Relaxed structures from a DFT study of W(CO)6 adsorbed on β-Si3N4(0001) with 6.0 NH2 and 6.0 NH per nm²

They can include metastable forms and reference structures, such as a clean host or a free molecule. Learned potentials proposed many of the starting structures, and made any amorphous part.

A slab (C6H45N69O6Si45W), relaxed in r2SCAN+rVV10 with the first 60 atoms held:
172
Lattice="13.1581 0 0 -6.5791 11.3953 0 0 0 30" pbc="T T F"
H 10.907 0.976 5
H 6.859 1.361 5
H 1.971 1.461 5
H 4.328 4.775 5
H 0.28 5.159 5
H 8.55 5.26 5
H -2.251 8.573 5
H 6.859 8.957 5
H 1.971 9.058 5
H 4.546 1.866 5.36
H -0.657 2.727 5.36
H 9.268 3.005 5.359
H -2.033 5.664 5.36
H 5.922 6.525 5.36
H 2.689 6.803 5.359
H 4.546 9.463 5.36
H -0.657 10.323 5.36
H -3.89 10.602 5.359
N 8.772 0 6.197
Si 10.487 0.212 6.197
Si 7.731 1.379 6.197
Si 1.52 2.207 6.197
N -0.203 2.392 6.197
N 4.609 2.426 6.197
N 8.752 2.779 6.197
N 2.193 3.798 6.197
Si 3.908 4.011 6.197
Si 1.152 5.177 6.197
Si 8.099 6.006 6.197
N -1.97 6.225 6.197
N 6.376 6.191 6.197
N 2.173 6.577 6.197
N -4.386 7.597 6.197
Si -2.672 7.809 6.197
Si 7.731 8.975 6.197
Si 1.52 9.804 6.197
N -0.203 9.989 6.197
N 4.609 10.023 6.197
N -4.406 10.375 6.197
N 4.386 0 7.649
N 10.985 1.02 7.649
N 1.97 1.372 7.649
N 6.782 1.406 7.649
Si 5.059 1.591 7.649
Si -1.152 2.42 7.649
Si 9.251 3.586 7.649
N -2.193 3.799 7.649
N 4.406 4.818 7.649
N 0.203 5.205 7.649
N 8.549 5.171 7.649
Si -1.52 5.389 7.649
Si 5.427 6.218 7.649
Si 2.672 7.384 7.649
N 4.386 7.597 7.649
N -2.173 8.617 7.649
N 1.97 8.969 7.649
N 6.782 9.003 7.649
Si 5.059 9.188 7.649
Si -1.152 10.017 7.649
Si -3.908 11.183 7.649
Si 10.492 0.201 9.101
Si 7.74 1.389 9.101
Si 1.509 2.208 9.101
N -0.217 2.398 9.097
N 4.618 2.411 9.096
N 8.762 2.793 9.097
N 2.196 3.798 9.121
Si 3.917 3.997 9.101
Si 1.161 5.182 9.092
Si 8.085 6.008 9.103
N -1.956 6.216 9.1
N 6.36 6.193 9.095
N 2.175 6.59 9.102
N -4.385 7.598 9.126
Si -2.667 7.801 9.101
Si 7.736 8.985 9.101
Si 1.507 9.803 9.103
N -0.218 9.987 9.097
N 4.613 10.008 9.094
N -4.4 10.387 9.093
N 2.193 11.393 9.127
N 10.983 1.016 10.547
N 1.964 1.377 10.548
N 6.786 9.001 10.548
N 6.796 1.412 10.553
Si 5.077 1.583 10.557
Si -1.163 2.415 10.557
Si 9.246 3.607 10.56
N 4.414 4.802 10.551
N 0.214 5.195 10.55
N 8.539 5.181 10.555
Si -1.508 5.398 10.567
Si 5.418 6.207 10.559
Si 2.656 7.396 10.57
N -2.176 8.61 10.551
N 1.949 8.969 10.561
Si 5.069 9.182 10.557
Si -1.159 10.005 10.561
Si -3.914 11.194 10.556
N -2.192 3.809 10.666
N 4.374 7.591 10.666
N -2.192 11.391 10.658
N -0.141 2.408 11.929
N 4.588 2.451 11.944
N 8.74 2.738 11.94
N 6.424 6.207 11.938
N 4.576 10.067 11.929
N -4.441 10.333 11.931
Si 10.478 0.238 12.011
Si 7.72 1.371 12.019
Si 1.553 2.192 12.02
Si 3.926 4.021 12.019
Si 1.177 5.114 11.967
Si 8.119 6.001 12.027
N -1.964 6.3 11.955
N 2.133 6.523 11.972
Si -2.703 7.85 12.016
Si 7.707 8.957 12.018
Si 1.556 9.815 12.023
N -0.152 9.995 11.956
N 2.221 3.78 12.135
N 8.772 0.013 12.161
N 8.763 7.595 12.168
H 4.175 1.822 12.632
H 9.485 2.717 12.635
H 2.91 6.446 12.634
H 6.082 6.878 12.626
H 4.175 9.442 12.628
H -3.702 10.3 12.632
H -0.462 10.722 12.605
H -0.557 2.906 12.707
H -2.308 5.677 12.685
H -0.17 7.321 13.282
N 10.91 1.131 13.421
N 6.727 1.271 13.429
N 2.117 1.394 13.438
N 4.324 4.941 13.417
O 0.229 4.959 13.371
N 8.692 5.186 13.431
N -2.332 8.807 13.405
N 6.716 8.873 13.428
N 2.175 9.029 13.427
H -1.414 9.195 13.543
H 1.77 0.467 13.632
H 6.066 2.015 13.597
H 8.367 4.248 13.613
H 5.297 5.166 13.563
H 1.946 8.073 13.643
H 6.071 9.628 13.607
H 11.888 1.211 13.653
N -0.037 6.978 14.227
H 10.389 0.885 14.252
H 7.223 1.027 14.276
H 2.11 1.967 14.271
H 3.896 4.621 14.276
H 8.726 5.732 14.28
H -2.788 8.552 14.268
H 7.193 8.588 14.271
H 2.231 9.596 14.261
C 0.08 5.683 14.469
H -0.219 7.61 14.988
O -0.524 1.808 15.755
C -0.375 2.932 15.958
O 3.074 4.051 16.244
C 1.97 4.361 16.361
O -3.074 5.649 16.394
W 0.008 4.845 16.521
C -1.969 5.341 16.47
C 0.504 6.67 17.265
O 0.795 7.694 17.701
C -0.092 4.181 18.427
O -0.149 3.815 19.515
